Relaxed surfaces of SrMg5Ge2 (Immm)

Miller indices refer to the conventional cell with roughly a = 4.4 Å, b = 8.2 Å, c = 10.7 Å. A slab's termination, or an adsorbate's site, needn't be the most stable one. Unless it was free, the lattice is the bulk crystal's, which may come from another functional.

A (010) slab (6 Ge, 15 Mg and 3 Sr atoms), relaxed in r2SCAN:
24
Lattice="4.3245 0 0 0 10.6661 0 0 0 26.4987" pbc="T T F"
Mg 0 3.748 7.773
Mg 0 6.918 7.773
Ge 2.162 2.561 9.11
Ge 2.162 8.105 9.11
Sr 0 0 9.218
Mg 2.162 5.333 9.204
Mg 0 3.687 10.691
Mg 0 6.979 10.691
Mg 2.162 1.623 11.738
Mg 2.162 9.043 11.738
Mg 0 0 13.249
Ge 0 2.739 13.249
Sr 2.162 5.333 13.249
Ge 0 7.927 13.249
Mg 2.162 1.623 14.761
Mg 2.162 9.043 14.761
Mg 0 3.687 15.807
Mg 0 6.979 15.807
Sr 0 0 17.28
Mg 2.162 5.333 17.295
Ge 2.162 2.561 17.388
Ge 2.162 8.105 17.388
Mg 0 3.748 18.726
Mg 0 6.918 18.726

A (121) slab (8 Ge, 20 Mg and 4 Sr atoms), relaxed in r2SCAN:
32
Lattice="7.0405 0 0 -0.2893 9.3214 0 0 0 25.568" pbc="T T F"
Mg 4.696 6.541 7.777
Ge 4.041 9.167 7.813
Mg 2.106 1.404 8.327
Mg 2.243 4.523 8.414
Mg 1.968 7.618 8.426
Sr 5.561 2.873 8.521
Ge -0.036 5.952 9.133
Mg 6.275 8.777 9.241
Mg 3.762 0.121 10.54
Ge 3.082 2.905 10.616
Mg 0.722 4.36 11.238
Mg 0.993 1.269 11.305
Sr 4.378 5.932 11.355
Mg 0.945 7.5 11.386
Ge 5.683 8.96 12.125
Mg 5.285 2.407 12.183
Mg 2.445 3.112 13.385
Ge 1.757 5.881 13.443
Mg 6.495 7.341 14.182
Sr 3.062 8.909 14.213
Mg -0.033 1.16 14.33
Mg 6.736 4.25 14.263
Ge 4.647 2.615 14.952
Mg 3.968 5.399 15.028
Mg 1.165 6.064 16.327
Ge 0.436 8.889 16.435
Sr 2.168 2.647 17.047
Mg 5.472 7.224 17.142
Mg 5.487 0.997 17.154
Mg 5.624 4.116 17.241
Ge 3.4 5.674 17.755
Mg 2.745 8.3 17.791

A (103) slab (8 Ge, 20 Mg and 4 Sr atoms), relaxed in r2SCAN:
32
Lattice="8.1122 0 0 -4.0561 8.3976 0 0 0 24.8807" pbc="T T F"
Ge 4.056 1.574 7.818
Mg 2.608 3.823 8.245
Mg 5.504 3.823 8.245
Mg 4.056 6.701 8.215
Mg 1.549 0.944 8.4
Mg 6.564 0.944 8.4
Sr 0 6.748 8.366
Ge 0 3.365 8.854
Ge 4.056 4.973 10.439
Mg -2.576 7.308 10.927
Mg 2.576 7.308 10.927
Mg 0 1.645 11.049
Sr 4.056 1.63 11.133
Mg -1.488 4.322 11.164
Mg 1.488 4.322 11.164
Ge 0 6.7 11.686
Ge 4.056 8.286 13.195
Mg 1.488 2.266 13.717
Mg 6.624 2.266 13.717
Sr 4.056 4.958 13.748
Mg 0 4.943 13.831
Mg -1.48 7.678 13.953
Mg 1.48 7.678 13.953
Ge 4.056 1.616 14.442
Ge 0 3.223 16.027
Mg -1.549 5.644 16.481
Mg 1.549 5.644 16.481
Sr 4.056 8.238 16.514
Mg 2.608 2.766 16.635
Mg 5.504 2.766 16.635
Mg 0 8.285 16.665
Ge 4.056 5.015 17.062

A (130) slab (20 Ge, 50 Mg and 10 Sr atoms), relaxed in r2SCAN:
80
Lattice="9.3259 0 0 2.873 17.5 0 0 0 26.8638" pbc="T T F"
Sr 9.26 0.05 7.9
Mg 4.556 14.238 8.59
Mg 6.526 17.122 8.586
Mg 1.46 5.39 8.723
Mg 7.785 5.516 8.678
Mg 9.707 8.199 8.695
Mg 2.693 2.569 8.803
Ge 9.298 3.15 8.826
Ge 6.211 12.04 8.84
Mg 10.768 14.079 8.807
Mg 7.677 14.252 8.772
Ge 9.244 16.419 8.817
Mg 4.502 5.278 8.861
Ge 3.043 7.535 8.857
Mg 8.831 11.43 8.876
Sr 3.167 10.799 9.749
Sr 6.269 2.132 9.913
Mg 0.562 1.654 11.023
Ge 6.248 5.26 11.044
Mg 4.736 7.669 10.953
Ge 9.441 9.771 11.045
Mg 6.665 10.408 10.956
Mg 10.85 16.381 11.027
Ge 3.343 1.056 11.103
Ge 3.093 14.003 11.114
Mg 4.653 16.274 11.057
Mg 7.879 7.494 11.162
Mg 5.853 13.432 11.234
Mg 7.738 16.192 11.232
Mg 9.023 4.649 11.256
Mg 1.621 7.354 11.265
Sr 9.409 12.944 12.239
Sr 3.271 4.226 12.27
Mg 4.978 1.052 13.317
Mg 6.83 3.725 13.297
Mg 1.774 9.765 13.291
Mg 3.659 12.453 13.312
Mg 8.082 0.867 13.432
Ge 9.649 3.117 13.432
Ge 3.274 7.351 13.437
Mg 4.856 9.617 13.432
Ge 6.438 11.883 13.427
Ge 9.388 16.117 13.432
Mg 1.86 0.683 13.547
Mg 6.052 6.781 13.552
Mg 7.937 9.469 13.573
Mg 2.881 15.509 13.567
Sr 9.628 6.29 14.625
Sr 6.441 15.008 14.593
Mg 1.974 3.042 15.632
Mg 3.858 5.802 15.63
Mg 8.09 11.88 15.599
Mg 10.014 14.586 15.608
Ge 6.618 5.231 15.75
Mg 11.158 11.74 15.702
Mg 6.276 0.08 15.841
Ge 3.495 0.678 15.761
Mg 8.187 2.853 15.837
Mg 5.058 2.96 15.806
Ge 9.596 9.464 15.819
Ge 3.463 13.974 15.819
Mg 3.046 8.826 15.907
Mg 4.975 11.566 15.911
Sr 3.442 17.102 16.951
Sr 6.544 8.435 17.114
Ge 0.467 2.815 18.047
Ge 3.5 7.195 18.024
Mg 10.206 7.804 17.988
Ge 6.668 11.699 18.007
Mg 5.209 13.956 18.002
Ge 9.739 16.084 18.038
Mg 2.034 4.983 18.092
Mg 8.269 5.155 18.057
Mg 8.251 13.844 18.141
Mg 7.018 16.665 18.06
Mg 9.33 11.035 18.169
Mg 11.252 13.718 18.186
Mg 3.185 2.112 18.278
Mg 5.155 4.996 18.274
Sr 6.904 1.684 18.963
